Relaxed crystal structures

La2BePdO6 (R-3), relaxed in r2SCAN:
{"group": "R-3", "cell": {"a": 5.458, "c": 13.065}, "sites": [["La", "6c", 0, 0, 0.2507], ["Pd", "3a", 0, 0, 0], ["Be", "3b", 0, 0, 0.5], ["O", "18f", 0.5482, 0.9885, 0.2476]]}
